Relaxed surfaces of ScMnCo2Si2 (P21/m)

Miller indices refer to the conventional cell with roughly a = 6.1 Å, b = 3.8 Å, c = 6.9 Å, beta = 90.0°. A slab's termination, or an adsorbate's site, needn't be the most stable one. Unless it was free, the lattice is the bulk crystal's, which may come from another functional.

A (101) slab (16 Co, 8 Mn, 8 Sc and 16 Si atoms), relaxed in r2SCAN:
48
Lattice="3.8157 0 0 0 9.0705 0 0 0 31.6713" pbc="T T F"
Sc 0.954 1.284 7.533
Si 0.954 4.035 7.498
Mn 2.862 5.973 7.812
Co 2.862 8.651 8.231
Si 0.954 7.578 8.297
Co 2.862 3.519 8.495
Co 0.954 5.382 9.324
Si 2.862 1.454 9.464
Co 0.954 0.328 10.026
Mn 0.954 2.934 10.391
Si 2.862 4.68 10.393
Sc 2.862 7.497 10.368
Mn 2.862 1.038 12.051
Sc 0.954 5.571 12.135
Si 0.954 8.355 12.101
Co 2.862 3.702 12.523
Si 0.954 2.531 12.986
Co 2.862 7.638 13.141
Co 0.954 0.426 14.001
Si 2.862 5.516 14.059
Co 0.954 4.359 14.515
Sc 2.862 2.475 14.9
Mn 0.954 7.008 15.034
Si 2.862 8.77 15.042
Si 0.954 3.354 16.63
Mn 2.862 5.116 16.638
Sc 0.954 0.579 16.773
Co 2.862 7.765 17.158
Si 0.954 6.608 17.614
Co 2.862 2.628 17.672
Co 0.954 4.487 18.532
Si 2.862 0.523 18.687
Co 0.954 8.422 19.15
Sc 2.862 6.553 19.538
Mn 0.954 2.016 19.622
Si 2.862 3.77 19.572
Mn 2.862 0.12 21.282
Sc 0.954 4.628 21.305
Si 0.954 7.444 21.28
Co 2.862 2.726 21.647
Si 0.954 1.6 22.209
Co 2.862 6.742 22.349
Co 0.954 8.606 23.178
Co 0.954 3.474 23.441
Si 2.862 4.547 23.376
Mn 0.954 6.152 23.861
Sc 2.862 1.77 24.14
Si 2.862 8.09 24.175

A (10-1) slab (16 Co, 8 Mn, 8 Sc and 16 Si atoms), relaxed in r2SCAN:
48
Lattice="3.8157 0 0 0 9.2326 0 0 0 31.5154" pbc="T T F"
Sc 2.862 3.624 7.519
Si 0.954 5.584 7.575
Mn 0.954 8.136 7.762
Co 2.862 0.837 8.078
Si 0.954 1.946 8.51
Co 2.862 6.042 8.614
Co 0.954 4.124 9.396
Si 2.862 8.279 9.376
Co 0.954 0.197 9.975
Mn 2.862 2.113 10.337
Sc 0.954 6.63 10.443
Si 2.862 4.714 10.53
Si 0.954 1.357 11.962
Mn 0.954 3.933 12.105
Sc 2.862 8.687 12.104
Co 2.862 5.933 12.537
Co 2.862 1.937 13.073
Si 0.954 7.052 13.168
Co 0.954 0.025 13.939
Si 2.862 4.145 13.851
Co 0.954 5.257 14.463
Sc 0.954 2.511 14.905
Mn 2.862 7.243 14.898
Si 2.862 0.611 15.039
Si 0.954 6.43 16.477
Sc 2.862 4.53 16.611
Mn 0.954 9.031 16.618
Co 2.862 1.784 17.052
Co 2.862 7.016 17.576
Si 0.954 2.896 17.664
Si 2.862 9.221 18.348
Co 0.954 5.104 18.443
Co 0.954 1.108 18.979
Mn 2.862 3.108 19.41
Sc 0.954 7.587 19.412
Si 2.862 5.684 19.554
Si 0.954 2.327 20.986
Sc 2.862 0.411 21.073
Mn 0.954 4.928 21.179
Co 2.862 6.844 21.54
Co 2.862 2.917 22.12
Si 0.954 7.995 22.139
Co 0.954 0.999 22.901
Si 2.862 5.095 23.005
Co 0.954 6.204 23.437
Mn 2.862 8.137 23.754
Si 2.862 1.457 23.94
Sc 0.954 3.417 23.996

A (100) slab (16 Co, 8 Mn, 8 Sc and 16 Si atoms), relaxed in r2SCAN with the first 18 atoms held:
48
Lattice="3.8157 0 0 0 13.617 0 0 0 26.2054" pbc="T T F"
Co 0.954 3.733 11.485
Co 0.954 10.541 11.485
Si 2.862 2.493 11.764
Si 2.862 9.301 11.764
Si 0.954 5.949 12.202
Si 0.954 12.757 12.202
Co 2.862 0.318 12.641
Co 2.862 7.126 12.641
Sc 0.954 1.971 13.632
Sc 2.862 4.62 13.565
Sc 0.954 8.779 13.632
Sc 2.862 11.428 13.565
Co 0.954 6.273 14.556
Co 0.954 13.081 14.556
Si 2.862 0.642 14.995
Si 2.862 7.45 14.995
Si 0.954 4.098 15.433
Si 0.954 10.906 15.433
Sc 2.862 5.114 7.534
Sc 2.862 11.923 7.534
Sc 0.954 1.964 7.683
Sc 0.954 8.773 7.683
Co 0.954 6.345 8.716
Co 0.954 13.154 8.716
Si 2.862 0.649 9.016
Si 2.862 7.457 9.016
Si 0.954 4.156 9.263
Si 0.954 10.964 9.263
Co 2.862 2.89 9.512
Co 2.862 9.699 9.512
Mn 2.862 5.389 10.548
Mn 2.862 12.198 10.548
Mn 0.954 1.186 10.691
Mn 0.954 7.994 10.691
Co 2.862 2.888 15.742
Co 2.862 9.697 15.742
Mn 2.862 5.245 16.508
Mn 2.862 12.054 16.508
Mn 0.954 1.651 16.571
Mn 0.954 8.459 16.571
Co 2.862 0.597 17.349
Co 2.862 7.405 17.349
Co 0.954 3.931 17.639
Co 0.954 10.739 17.639
Si 0.954 6.256 17.823
Si 0.954 13.064 17.823
Si 2.862 2.743 18.098
Si 2.862 9.551 18.098

A (201) slab (32 Co, 16 Mn, 16 Sc and 32 Si atoms), relaxed in r2SCAN:
96
Lattice="3.8157 0 0 0 29.6551 0 0 0 26.258" pbc="T T F"
Si 0.954 3.995 7.523
Si 0.954 18.822 7.523
Sc 2.862 13.451 8.193
Sc 2.862 28.279 8.193
Co 2.862 3.518 8.325
Mn 2.862 6.061 8.349
Co 2.862 18.346 8.325
Mn 2.862 20.888 8.349
Si 2.862 1.31 8.353
Si 2.862 16.138 8.353
Co 0.954 0.099 8.857
Co 0.954 14.926 8.857
Si 0.954 7.439 9.292
Si 0.954 22.266 9.292
Sc 0.954 10.353 9.424
Sc 0.954 25.181 9.424
Co 2.862 8.489 9.547
Co 2.862 23.317 9.547
Co 0.954 5.034 9.592
Co 0.954 19.862 9.592
Mn 0.954 2.417 9.855
Mn 0.954 17.244 9.855
Si 0.954 13.082 10.138
Si 0.954 27.909 10.138
Si 2.862 4.079 10.437
Si 2.862 18.907 10.437
Mn 2.862 0.023 10.776
Mn 2.862 14.85 10.776
Co 2.862 12.147 10.884
Co 2.862 26.975 10.884
Sc 2.862 6.743 11.256
Si 2.862 9.884 11.309
Sc 2.862 21.57 11.256
Si 2.862 24.712 11.309
Co 0.954 8.629 11.491
Co 0.954 23.456 11.491
Si 0.954 1.161 12.113
Co 2.862 2.436 12.095
Si 0.954 15.989 12.113
Co 2.862 17.263 12.095
Co 0.954 13.662 12.323
Co 0.954 28.49 12.323
Sc 0.954 4.364 12.352
Sc 0.954 19.192 12.352
Mn 0.954 10.989 12.615
Mn 0.954 25.817 12.615
Si 2.862 12.655 13.061
Si 2.862 27.482 13.061
Si 0.954 7.018 13.197
Si 0.954 21.845 13.197
Mn 2.862 8.683 13.643
Mn 2.862 23.511 13.643
Sc 2.862 0.48 13.906
Co 2.862 6.01 13.935
Sc 2.862 15.308 13.906
Co 2.862 20.837 13.935
Si 2.862 3.684 14.145
Si 2.862 18.511 14.145
Co 0.954 2.409 14.163
Co 0.954 17.237 14.163
Co 2.862 11.044 14.767
Co 2.862 25.871 14.767
Si 0.954 9.788 14.949
Si 0.954 24.616 14.949
Sc 0.954 12.93 15.002
Sc 0.954 27.757 15.002
Co 0.954 7.525 15.374
Co 0.954 22.353 15.374
Mn 0.954 4.822 15.482
Mn 0.954 19.649 15.482
Si 0.954 0.766 15.821
Si 0.954 15.593 15.821
Si 2.862 6.591 16.12
Si 2.862 21.418 16.12
Mn 2.862 2.428 16.403
Mn 2.862 17.255 16.403
Co 0.954 11.183 16.711
Co 2.862 14.638 16.666
Co 0.954 26.011 16.711
Co 2.862 29.465 16.666
Sc 2.862 9.319 16.834
Sc 2.862 24.147 16.834
Si 2.862 12.234 16.966
Si 2.862 27.061 16.966
Co 2.862 4.746 17.401
Co 2.862 19.573 17.401
Co 0.954 1.327 17.933
Si 0.954 3.534 17.905
Mn 0.954 13.612 17.91
Co 0.954 16.154 17.933
Si 0.954 18.362 17.905
Mn 0.954 28.439 17.91
Sc 0.954 6.221 18.065
Sc 0.954 21.049 18.065
Si 2.862 0.85 18.735
Si 2.862 15.677 18.735
